Relaxed structures: Cmcm TiSi2(010) on P63/mmc K3Sb(0001)

12 cells of TiSi2(010) on 5 of K3Sb(0001), with [10-1] along [1-100]; the film is strained by +4.3% and +0.2% in the plane and −1.0% along its normal. The learned potential PET-MAD placed the film on the substrate, for up to three pairs of terminations. DFT then relaxed up to 6 Å on each side of the interface, with the rest of the substrate held and the rest of the film rigid, and the same atoms of each slab alone.

The interface (75 K, 25 Sb, 96 Si and 48 Ti atoms), relaxed in r2SCAN+rVV10:
244
Lattice="0 10.4444 0 -15.0752 -5.2222 0 0 0 51.84" pbc="T T F"
K -15.072 -1.74 6.562
K -9.042 -1.74 6.562
K -12.057 3.482 6.562
K -6.027 3.482 6.562
K -3.012 8.704 6.562
Sb -12.052 -3.476 8.294
K -12.056 -0.003 8.348
K -6.026 -0.003 8.348
Sb -15.067 1.746 8.294
Sb -9.037 1.746 8.294
Sb -3.007 1.746 8.294
K -15.071 5.22 8.348
K -9.041 5.22 8.348
K -3.011 5.22 8.348
Sb -6.022 6.968 8.294
K -9.054 -1.745 10.131
K -12.069 3.477 10.131
K -6.039 3.477 10.131
K -0.009 3.477 10.131
K -3.024 8.699 10.131
K -12.06 -3.482 11.905
K -9.045 1.741 11.905
K -3.015 1.741 11.905
K -6.03 6.963 11.905
K 0 6.963 11.905
Sb -9.045 -1.741 13.691
K -12.06 0 13.691
K -6.03 0 13.691
K 0 0 13.691
Sb -12.06 3.482 13.691
Sb -6.03 3.482 13.691
Sb 0 3.482 13.691
K -9.045 5.222 13.691
K -3.015 5.222 13.691
Sb -3.015 8.704 13.691
K -12.06 -3.482 15.476
K -9.045 1.741 15.476
K -3.015 1.741 15.476
K -6.03 6.963 15.476
K 0 6.963 15.476
K -9.045 -1.741 17.252
K -12.06 3.482 17.252
K -6.03 3.482 17.252
K 0 3.482 17.252
K -3.015 8.704 17.252
Sb -12.06 -3.482 19.037
K -12.06 0 19.037
K -6.03 0 19.037
K 0 0 19.037
Sb -9.045 1.741 19.037
Sb -3.015 1.741 19.037
K -9.045 5.222 19.037
K -3.015 5.222 19.037
Sb -6.03 6.963 19.037
Sb 0 6.963 19.037
K -9.045 -1.741 20.823
K -12.06 3.482 20.823
K -6.03 3.482 20.823
K 0 3.482 20.823
K -3.015 8.704 20.823
K -12.06 -3.482 22.598
K -9.045 1.741 22.598
K -3.015 1.741 22.598
K -6.03 6.963 22.598
K 0 6.963 22.598
Sb -9.045 -1.741 24.383
K -12.06 0 24.383
K -6.03 0 24.383
K 0 0 24.383
Sb -12.06 3.482 24.383
Sb -6.03 3.482 24.383
Sb 0 3.482 24.383
K -9.045 5.222 24.383
K -3.015 5.222 24.383
Sb -3.015 8.704 24.383
K -12.06 -3.482 26.169
K -9.045 1.741 26.169
K -3.015 1.741 26.169
K -6.03 6.963 26.169
K 0 6.963 26.169
K -12.07 3.284 27.834
K -9.007 -1.613 27.88
K -6.25 3.482 27.887
K -0.023 3.611 27.881
K -2.871 8.62 27.885
Sb -9.055 1.738 29.523
Sb -0.033 6.956 29.523
Sb -12.085 -3.438 30.06
Sb -6.199 6.938 30.145
Sb -2.895 1.717 30.215
K -12.08 0.118 30.521
K -14.999 5.165 30.531
K -9.17 5.174 30.535
K -6.061 -0.009 30.684
K -3.044 5.223 30.681
K -15 -1.592 31.06
K -9.172 -1.605 31.058
K -12.086 3.472 31.082
K -6.222 3.465 31.12
K -2.885 8.688 31.114
Si -12.057 -3.572 32.852
Si -2.112 1.605 32.928
Si -6.905 6.838 32.896
Si -12.049 1.541 33.781
Si -7.022 1.546 33.791
Si -14.559 4.202 33.792
Si -9.532 4.201 33.773
Si -1.999 6.769 33.773
Si -4.511 -1.045 33.872
Si -4.509 4.178 33.874
Si -14.557 -1.07 34.016
Si -9.534 -1.069 34.023
Ti -14.583 -3.667 34.11
Ti -9.521 6.783 34.111
Ti -12.046 -1.043 34.19
Ti -7.013 -1.04 34.212
Ti -14.565 1.579 34.184
Ti -9.534 1.573 34.184
Ti -4.517 1.561 34.169
Ti -12.044 4.157 34.206
Ti -7.025 4.157 34.221
Ti -2.002 4.18 34.213
Ti -4.5 6.787 34.173
Ti -1.993 9.375 34.222
Si -13.308 -2.37 36.108
Si -10.789 -2.369 36.107
Si -8.279 -2.375 36.118
Si -5.766 0.265 36.144
Si -3.255 0.256 36.126
Si -0.737 0.27 36.104
Si -0.742 2.845 36.117
Si -13.305 2.869 36.148
Si -10.79 2.871 36.148
Si -5.764 2.861 36.147
Si -3.256 2.869 36.131
Si -13.31 5.484 36.09
Si -10.786 5.489 36.091
Si -8.284 5.491 36.097
Si -5.766 5.481 36.129
Si -3.255 5.484 36.143
Si -5.764 8.09 36.128
Si -13.301 0.263 36.15
Si -10.795 0.263 36.154
Si -8.273 0.26 36.159
Si -8.279 2.874 36.154
Si -0.746 5.482 36.162
Si -3.255 8.081 36.151
Si -0.744 8.096 36.156
Ti -12.048 -3.662 38.12
Ti -14.558 -1.059 38.114
Ti -9.537 -1.059 38.115
Ti -4.512 -1.047 38.125
Ti -12.05 1.564 38.135
Ti -7.026 1.565 38.141
Ti -2 1.563 38.134
Ti -14.561 4.189 38.115
Ti -9.537 4.189 38.114
Ti -4.51 4.174 38.123
Ti -7.023 6.784 38.133
Ti -1.997 6.784 38.142
Si -14.561 -3.659 38.7
Si -12.049 -1.047 38.7
Si -7.024 -1.047 38.7
Si -14.561 1.564 38.7
Si -9.536 1.564 38.7
Si -4.511 1.564 38.7
Si -12.049 4.175 38.7
Si -7.024 4.175 38.7
Si -1.999 4.175 38.7
Si -9.536 6.786 38.7
Si -4.511 6.786 38.7
Si -1.999 9.397 38.7
Si -13.304 -2.355 40.264
Si -8.279 -2.355 40.264
Si -10.791 0.256 40.264
Si -5.766 0.256 40.264
Si -0.741 0.256 40.264
Si -13.304 2.867 40.264
Si -8.279 2.867 40.264
Si -3.254 2.867 40.264
Si -10.791 5.478 40.264
Si -5.766 5.478 40.264
Si -0.741 5.478 40.264
Si -3.254 8.089 40.264
Ti -10.789 -2.356 40.818
Ti -13.302 0.255 40.818
Ti -8.277 0.255 40.818
Ti -3.252 0.255 40.818
Ti -10.789 2.866 40.818
Ti -5.764 2.866 40.818
Ti -0.739 2.866 40.818
Ti -13.302 5.477 40.818
Ti -8.277 5.477 40.818
Ti -3.252 5.477 40.818
Ti -5.764 8.088 40.818
Ti -0.739 8.088 40.818
Si -14.556 -3.659 42.829
Si -12.046 -3.655 42.81
Si -14.559 -1.044 42.81
Si -12.043 -1.048 42.829
Si -9.534 -1.044 42.81
Si -7.018 -1.048 42.829
Si -4.509 -1.044 42.81
Si -14.556 1.563 42.829
Si -12.046 1.567 42.81
Si -9.531 1.563 42.829
Si -7.021 1.567 42.81
Si -4.506 1.563 42.829
Si -1.996 1.567 42.81
Si -14.559 4.178 42.81
Si -12.043 4.174 42.829
Si -9.534 4.178 42.81
Si -7.018 4.174 42.829
Si -4.509 4.178 42.81
Si -1.993 4.174 42.829
Si -9.531 6.785 42.829
Si -7.021 6.789 42.81
Si -4.506 6.785 42.829
Si -1.996 6.789 42.81
Si -1.993 9.396 42.829
Ti -13.308 -2.357 44.778
Ti -8.282 -2.357 44.778
Ti -10.795 0.254 44.778
Ti -5.77 0.254 44.778
Ti -0.745 0.254 44.778
Ti -13.308 2.865 44.778
Ti -8.282 2.865 44.778
Ti -3.257 2.865 44.778
Ti -10.795 5.476 44.778
Ti -5.77 5.476 44.778
Ti -0.745 5.476 44.778
Ti -3.257 8.087 44.778
Si -10.795 -2.36 45.307
Si -13.307 0.251 45.307
Si -8.282 0.251 45.307
Si -3.257 0.251 45.307
Si -10.795 2.862 45.307
Si -5.77 2.862 45.307
Si -0.745 2.862 45.307
Si -13.307 5.473 45.307
Si -8.282 5.473 45.307
Si -3.257 5.473 45.307
Si -5.77 8.085 45.307
Si -0.745 8.085 45.307

The strained slab of Cmcm TiSi2(010) alone (96 Si and 48 Ti atoms), relaxed in r2SCAN+rVV10:
144
Lattice="0 10.4444 0 -15.0752 -5.2222 0 0 0 25.6" pbc="T T F"
Si -12.046 -3.668 7.061
Si -14.559 -1.057 7.061
Si -9.534 -1.057 7.061
Si -4.508 -1.057 7.061
Si -12.046 1.554 7.061
Si -7.021 1.554 7.061
Si -1.996 1.554 7.061
Si -14.559 4.165 7.061
Si -9.534 4.166 7.061
Si -4.508 4.166 7.061
Si -7.021 6.777 7.061
Si -1.996 6.777 7.061
Ti -14.559 -3.667 7.498
Ti -12.046 -1.056 7.498
Ti -7.021 -1.056 7.498
Ti -14.559 1.555 7.498
Ti -9.534 1.555 7.498
Ti -4.509 1.555 7.498
Ti -12.046 4.166 7.498
Ti -7.021 4.166 7.498
Ti -1.996 4.166 7.498
Ti -9.534 6.777 7.498
Ti -4.508 6.777 7.498
Ti -1.996 9.388 7.498
Si -13.303 -2.362 9.459
Si -10.79 -2.362 9.453
Si -8.278 -2.362 9.459
Si -13.303 0.249 9.453
Si -10.79 0.25 9.459
Si -8.278 0.249 9.453
Si -5.765 0.249 9.459
Si -3.253 0.249 9.453
Si -0.74 0.249 9.459
Si -13.303 2.861 9.459
Si -10.79 2.86 9.453
Si -8.278 2.861 9.459
Si -5.765 2.86 9.453
Si -3.253 2.861 9.459
Si -0.74 2.86 9.453
Si -13.303 5.471 9.453
Si -10.79 5.472 9.459
Si -8.277 5.471 9.453
Si -5.765 5.472 9.459
Si -3.252 5.471 9.453
Si -0.74 5.472 9.459
Si -5.765 8.083 9.453
Si -3.253 8.083 9.459
Si -0.74 8.083 9.453
Ti -12.047 -3.667 11.441
Ti -14.559 -1.056 11.441
Ti -9.534 -1.056 11.441
Ti -4.509 -1.056 11.441
Ti -12.046 1.555 11.441
Ti -7.021 1.555 11.441
Ti -1.996 1.555 11.441
Ti -14.559 4.166 11.441
Ti -9.534 4.166 11.441
Ti -4.509 4.166 11.441
Ti -7.021 6.778 11.441
Ti -1.996 6.777 11.441
Si -14.559 -3.667 12.022
Si -12.047 -1.055 12.022
Si -7.022 -1.056 12.022
Si -14.559 1.556 12.022
Si -9.534 1.556 12.022
Si -4.509 1.556 12.022
Si -12.047 4.167 12.022
Si -7.022 4.167 12.022
Si -1.997 4.167 12.022
Si -9.534 6.778 12.022
Si -4.509 6.778 12.022
Si -1.997 9.389 12.022
Si -13.302 -2.363 13.586
Si -8.277 -2.363 13.586
Si -10.789 0.248 13.586
Si -5.764 0.248 13.586
Si -0.739 0.248 13.586
Si -13.302 2.859 13.586
Si -8.277 2.859 13.586
Si -3.252 2.859 13.586
Si -10.789 5.47 13.586
Si -5.764 5.47 13.586
Si -0.739 5.47 13.586
Si -3.252 8.081 13.586
Ti -10.787 -2.365 14.14
Ti -13.3 0.247 14.14
Ti -8.275 0.247 14.14
Ti -3.249 0.247 14.14
Ti -10.787 2.858 14.14
Ti -5.762 2.858 14.14
Ti -0.737 2.858 14.14
Ti -13.3 5.469 14.14
Ti -8.275 5.469 14.14
Ti -3.249 5.469 14.14
Ti -5.762 8.08 14.14
Ti -0.737 8.08 14.14
Si -12.044 -3.663 16.131
Si -14.557 -1.052 16.131
Si -9.532 -1.052 16.131
Si -4.507 -1.052 16.131
Si -12.044 1.559 16.131
Si -7.019 1.559 16.131
Si -1.994 1.559 16.131
Si -14.557 4.17 16.131
Si -9.532 4.17 16.131
Si -4.507 4.17 16.131
Si -7.019 6.781 16.131
Si -1.994 6.781 16.131
Si -14.554 -3.667 16.15
Si -12.041 -1.056 16.15
Si -7.016 -1.056 16.15
Si -14.554 1.555 16.15
Si -9.529 1.555 16.15
Si -4.503 1.555 16.15
Si -12.041 4.166 16.15
Si -7.016 4.166 16.15
Si -1.991 4.166 16.15
Si -9.529 6.777 16.15
Si -4.503 6.777 16.15
Si -1.991 9.388 16.15
Ti -13.305 -2.365 18.1
Ti -8.28 -2.365 18.1
Ti -10.793 0.246 18.1
Ti -5.768 0.246 18.1
Ti -0.743 0.246 18.1
Ti -13.305 2.857 18.1
Ti -8.28 2.857 18.1
Ti -3.255 2.857 18.1
Ti -10.793 5.468 18.1
Ti -5.768 5.468 18.1
Ti -0.743 5.468 18.1
Ti -3.255 8.079 18.1
Si -10.793 -2.368 18.628
Si -13.305 0.243 18.628
Si -8.28 0.243 18.628
Si -3.255 0.243 18.628
Si -10.793 2.854 18.628
Si -5.768 2.854 18.628
Si -0.743 2.854 18.628
Si -13.305 5.465 18.628
Si -8.28 5.465 18.628
Si -3.255 5.465 18.628
Si -5.768 8.076 18.628
Si -0.743 8.076 18.628

The interface (75 K, 25 Sb, 96 Si and 48 Ti atoms), relaxed in r2SCAN+rVV10:
244
Lattice="0 10.4444 0 -15.0752 -5.2222 0 0 0 51.84" pbc="T T F"
K -15.072 -1.74 6.542
K -9.042 -1.74 6.542
K -12.057 3.482 6.542
K -6.027 3.482 6.542
K -3.012 8.704 6.542
Sb -12.052 -3.476 8.275
K -12.056 -0.003 8.329
K -6.026 -0.003 8.329
Sb -15.067 1.746 8.275
Sb -9.037 1.746 8.275
Sb -3.007 1.746 8.275
K -15.071 5.22 8.329
K -9.041 5.22 8.329
K -3.011 5.22 8.329
Sb -6.022 6.968 8.275
K -9.054 -1.745 10.112
K -12.069 3.477 10.112
K -6.039 3.477 10.112
K -0.009 3.477 10.112
K -3.024 8.699 10.112
K -12.06 -3.482 11.886
K -9.045 1.741 11.886
K -3.015 1.741 11.886
K -6.03 6.963 11.886
K 0 6.963 11.886
Sb -9.045 -1.741 13.671
K -12.06 0 13.671
K -6.03 0 13.671
K 0 0 13.671
Sb -12.06 3.482 13.671
Sb -6.03 3.482 13.671
Sb 0 3.482 13.671
K -9.045 5.222 13.671
K -3.015 5.222 13.671
Sb -3.015 8.704 13.671
K -12.06 -3.482 15.457
K -9.045 1.741 15.457
K -3.015 1.741 15.457
K -6.03 6.963 15.457
K 0 6.963 15.457
K -9.045 -1.741 17.232
K -12.06 3.482 17.232
K -6.03 3.482 17.232
K 0 3.482 17.232
K -3.015 8.704 17.232
Sb -12.06 -3.482 19.018
K -12.06 0 19.018
K -6.03 0 19.018
K 0 0 19.018
Sb -9.045 1.741 19.018
Sb -3.015 1.741 19.018
K -9.045 5.222 19.018
K -3.015 5.222 19.018
Sb -6.03 6.963 19.018
Sb 0 6.963 19.018
K -9.045 -1.741 20.803
K -12.06 3.482 20.803
K -6.03 3.482 20.803
K 0 3.482 20.803
K -3.015 8.704 20.803
K -12.06 -3.482 22.578
K -9.045 1.741 22.578
K -3.015 1.741 22.578
K -6.03 6.963 22.578
K 0 6.963 22.578
Sb -9.045 -1.741 24.364
K -12.06 0 24.364
K -6.03 0 24.364
K 0 0 24.364
Sb -12.06 3.482 24.364
Sb -6.03 3.482 24.364
Sb 0 3.482 24.364
K -9.045 5.222 24.364
K -3.015 5.222 24.364
Sb -3.015 8.704 24.364
K -12.06 -3.482 26.149
K -9.045 1.741 26.149
K -3.015 1.741 26.149
K -6.03 6.963 26.149
K 0 6.963 26.149
K -9.045 -1.742 27.944
K -12.059 3.489 27.946
K -6.033 3.505 27.953
K -0.013 3.503 27.958
K -3.014 8.686 27.962
Sb -9.048 1.749 29.643
Sb -12.046 -3.473 29.663
Sb -2.999 1.739 29.719
Sb -6.044 6.95 29.67
Sb -0.005 6.961 29.669
K -6.028 -0.025 30.71
K -14.987 5.228 30.745
K -12.06 0.007 30.776
K -3.076 5.225 30.809
K -9.069 5.289 30.835
K -15.039 -1.779 31.314
K -9.069 -1.721 31.296
K -11.969 3.426 31.295
K -6.19 3.397 31.291
K -2.941 8.708 31.327
Si -2.949 1.91 34.049
Si -13.026 -3.272 34.063
Si -10.502 -0.686 34.137
Si -5.462 -0.714 34.095
Si -13.02 1.875 34.114
Si -7.98 1.891 34.071
Si -10.492 4.522 34.127
Si -0.476 7.12 34.131
Si -7.991 7.153 34.134
Si -5.463 7.164 34.115
Si -0.482 9.749 34.122
Si -10.488 -3.282 34.159
Si -13.023 -0.705 34.154
Si -7.981 -0.677 34.221
Si -10.508 1.901 34.155
Si -5.467 1.887 34.208
Si -0.453 1.868 34.235
Si -13.034 4.539 34.209
Si -7.979 4.514 34.168
Si -5.45 4.55 34.197
Si -2.946 4.519 34.206
Si -0.467 4.595 34.242
Si -2.961 7.077 34.2
Si -2.969 -0.632 34.316
Ti -14.273 -1.994 36.228
Ti -9.246 -1.994 36.231
Ti -11.761 0.6 36.213
Ti -6.723 0.601 36.224
Ti -14.283 3.219 36.202
Ti -9.246 3.223 36.201
Ti -4.215 3.226 36.225
Ti -11.752 5.842 36.193
Ti -6.734 5.841 36.205
Ti -4.223 8.441 36.234
Ti -1.692 0.613 36.258
Ti -1.718 5.832 36.26
Si -14.258 -4.615 36.695
Si -11.757 -2.004 36.683
Si -6.732 -2.006 36.687
Si -14.278 0.617 36.687
Si -9.245 0.617 36.685
Si -4.21 0.613 36.695
Si -11.761 3.221 36.665
Si -6.733 3.224 36.674
Si -1.706 3.222 36.704
Si -9.244 5.836 36.689
Si -4.229 5.838 36.7
Si -1.71 8.441 36.705
Si -13.01 -3.306 38.315
Si -10.502 -0.693 38.307
Si -5.475 -0.695 38.313
Si -13.014 1.921 38.303
Si -7.99 1.921 38.308
Si -2.966 1.919 38.328
Si -10.505 4.524 38.3
Si -5.482 4.527 38.312
Si -0.448 4.528 38.32
Si -7.986 7.138 38.314
Si -2.966 7.14 38.328
Si -0.446 9.745 38.321
Ti -10.501 -3.305 38.91
Ti -13.014 -0.694 38.91
Ti -7.989 -0.694 38.91
Ti -2.964 -0.694 38.91
Ti -10.501 1.917 38.91
Ti -5.476 1.917 38.91
Ti -0.451 1.917 38.91
Ti -13.014 4.528 38.91
Ti -7.989 4.528 38.91
Ti -2.964 4.528 38.91
Ti -5.476 7.139 38.91
Ti -0.451 7.139 38.91
Si -14.271 -4.611 40.89
Si -14.27 -1.998 40.878
Si -11.759 -2 40.89
Si -9.245 -1.998 40.878
Si -6.734 -2 40.89
Si -14.271 0.611 40.89
Si -11.758 0.613 40.878
Si -9.246 0.611 40.89
Si -6.733 0.613 40.878
Si -4.221 0.611 40.89
Si -1.707 0.613 40.878
Si -14.27 3.224 40.878
Si -11.759 3.222 40.89
Si -9.245 3.224 40.878
Si -6.734 3.222 40.89
Si -4.22 3.224 40.878
Si -1.708 3.222 40.89
Si -11.758 5.835 40.878
Si -9.246 5.833 40.89
Si -6.733 5.835 40.878
Si -4.221 5.833 40.89
Si -1.707 5.835 40.878
Si -4.22 8.446 40.878
Si -1.708 8.444 40.89
Ti -13.017 -3.308 42.838
Ti -10.504 -0.697 42.838
Ti -5.479 -0.697 42.838
Ti -13.017 1.914 42.838
Ti -7.992 1.914 42.838
Ti -2.967 1.914 42.838
Ti -10.504 4.526 42.838
Ti -5.479 4.526 42.838
Ti -0.454 4.526 42.838
Ti -7.992 7.137 42.838
Ti -2.967 7.137 42.838
Ti -0.454 9.748 42.838
Si -10.503 -3.303 43.446
Si -13.016 -0.692 43.446
Si -7.991 -0.692 43.446
Si -2.966 -0.692 43.446
Si -10.503 1.919 43.446
Si -5.478 1.919 43.446
Si -0.453 1.919 43.446
Si -13.016 4.53 43.446
Si -7.991 4.53 43.446
Si -2.966 4.53 43.446
Si -5.478 7.141 43.446
Si -0.453 7.141 43.446
Si -14.271 -2 45.158
Si -9.246 -2 45.158
Si -11.758 0.612 45.158
Si -6.733 0.612 45.158
Si -1.708 0.612 45.158
Si -14.271 3.223 45.158
Si -9.246 3.223 45.158
Si -4.221 3.223 45.158
Si -11.758 5.834 45.158
Si -6.733 5.834 45.158
Si -1.708 5.834 45.158
Si -4.221 8.445 45.158
Ti -14.271 -4.611 45.321
Ti -11.758 -2 45.321
Ti -6.733 -2 45.321
Ti -14.271 0.611 45.321
Ti -9.246 0.611 45.321
Ti -4.221 0.611 45.321
Ti -11.758 3.222 45.321
Ti -6.733 3.222 45.321
Ti -1.708 3.222 45.321
Ti -9.246 5.833 45.321
Ti -4.221 5.833 45.321
Ti -1.708 8.444 45.321

The strained slab of Cmcm TiSi2(010) alone (96 Si and 48 Ti atoms), relaxed in r2SCAN+rVV10:
144
Lattice="0 10.4444 0 -15.0752 -5.2222 0 0 0 25.6" pbc="T T F"
Si -13.013 -3.304 7.163
Si -10.505 -3.301 7.215
Si -13.014 -0.681 7.213
Si -10.504 -0.683 7.165
Si -7.99 -0.684 7.214
Si -5.479 -0.684 7.163
Si -2.964 -0.682 7.215
Si -13.013 1.919 7.163
Si -10.504 1.921 7.215
Si -7.99 1.922 7.164
Si -5.479 1.921 7.213
Si -2.963 1.919 7.165
Si -0.456 1.918 7.214
Si -13.014 4.541 7.213
Si -10.504 4.538 7.165
Si -7.99 4.537 7.214
Si -5.478 4.539 7.163
Si -2.964 4.54 7.215
Si -0.456 4.542 7.164
Si -7.989 7.144 7.164
Si -5.479 7.143 7.213
Si -2.963 7.141 7.165
Si -0.456 7.14 7.214
Si -0.456 9.764 7.164
Ti -14.272 -1.993 9.259
Ti -9.247 -1.993 9.261
Ti -11.759 0.619 9.267
Ti -6.735 0.618 9.265
Ti -1.71 0.618 9.268
Ti -14.272 3.229 9.259
Ti -9.247 3.229 9.262
Ti -4.221 3.23 9.26
Ti -11.759 5.841 9.267
Ti -6.734 5.841 9.265
Ti -1.709 5.84 9.268
Ti -4.222 8.452 9.26
Si -14.272 -4.604 9.69
Si -11.76 -1.992 9.692
Si -6.734 -1.993 9.691
Si -14.272 0.618 9.69
Si -9.247 0.618 9.691
Si -4.222 0.619 9.69
Si -11.76 3.23 9.692
Si -6.734 3.23 9.691
Si -1.709 3.229 9.692
Si -9.247 5.841 9.691
Si -4.222 5.841 9.69
Si -1.709 8.452 9.692
Si -13.017 -3.298 11.332
Si -10.503 -0.687 11.333
Si -5.478 -0.687 11.332
Si -13.017 1.924 11.332
Si -7.991 1.924 11.332
Si -2.966 1.924 11.333
Si -10.503 4.535 11.333
Si -5.478 4.535 11.332
Si -0.453 4.535 11.332
Si -7.991 7.146 11.332
Si -2.966 7.146 11.333
Si -0.453 9.757 11.333
Ti -10.503 -3.298 11.933
Ti -13.016 -0.687 11.933
Ti -7.991 -0.687 11.933
Ti -2.966 -0.687 11.933
Ti -10.503 1.924 11.933
Ti -5.478 1.924 11.933
Ti -0.453 1.924 11.933
Ti -13.016 4.535 11.933
Ti -7.991 4.535 11.933
Ti -2.966 4.535 11.933
Ti -5.478 7.146 11.933
Ti -0.453 7.146 11.933
Si -14.273 -4.605 13.913
Si -14.272 -1.992 13.901
Si -11.761 -1.994 13.913
Si -9.247 -1.992 13.901
Si -6.736 -1.994 13.913
Si -14.273 0.618 13.913
Si -11.76 0.62 13.901
Si -9.248 0.618 13.913
Si -6.735 0.62 13.901
Si -4.223 0.618 13.913
Si -1.71 0.62 13.901
Si -14.272 3.231 13.901
Si -11.761 3.229 13.913
Si -9.247 3.231 13.901
Si -6.736 3.229 13.913
Si -4.222 3.231 13.901
Si -1.711 3.229 13.913
Si -11.76 5.842 13.901
Si -9.248 5.84 13.913
Si -6.735 5.842 13.901
Si -4.223 5.84 13.913
Si -1.71 5.842 13.901
Si -4.222 8.453 13.901
Si -1.711 8.451 13.913
Ti -13.019 -3.301 15.861
Ti -10.507 -0.69 15.861
Ti -5.482 -0.69 15.861
Ti -13.019 1.921 15.861
Ti -7.994 1.921 15.861
Ti -2.969 1.921 15.861
Ti -10.507 4.532 15.861
Ti -5.482 4.532 15.861
Ti -0.457 4.532 15.861
Ti -7.994 7.143 15.861
Ti -2.969 7.143 15.861
Ti -0.457 9.754 15.861
Si -10.505 -3.297 16.469
Si -13.018 -0.686 16.469
Si -7.993 -0.685 16.469
Si -2.968 -0.685 16.469
Si -10.505 1.926 16.469
Si -5.48 1.926 16.469
Si -0.455 1.926 16.469
Si -13.018 4.537 16.469
Si -7.993 4.537 16.469
Si -2.968 4.537 16.469
Si -5.48 7.148 16.469
Si -0.455 7.148 16.469
Si -14.273 -1.993 18.181
Si -9.248 -1.993 18.181
Si -11.76 0.618 18.181
Si -6.735 0.618 18.181
Si -1.71 0.618 18.181
Si -14.273 3.229 18.181
Si -9.248 3.229 18.181
Si -4.223 3.229 18.181
Si -11.76 5.841 18.181
Si -6.735 5.84 18.181
Si -1.71 5.84 18.181
Si -4.223 8.452 18.181
Ti -14.273 -4.604 18.344
Ti -11.761 -1.993 18.344
Ti -6.736 -1.993 18.344
Ti -14.273 0.618 18.344
Ti -9.248 0.618 18.344
Ti -4.223 0.618 18.344
Ti -11.761 3.229 18.344
Ti -6.736 3.229 18.344
Ti -1.711 3.229 18.344
Ti -9.248 5.84 18.344
Ti -4.223 5.84 18.344
Ti -1.711 8.451 18.344
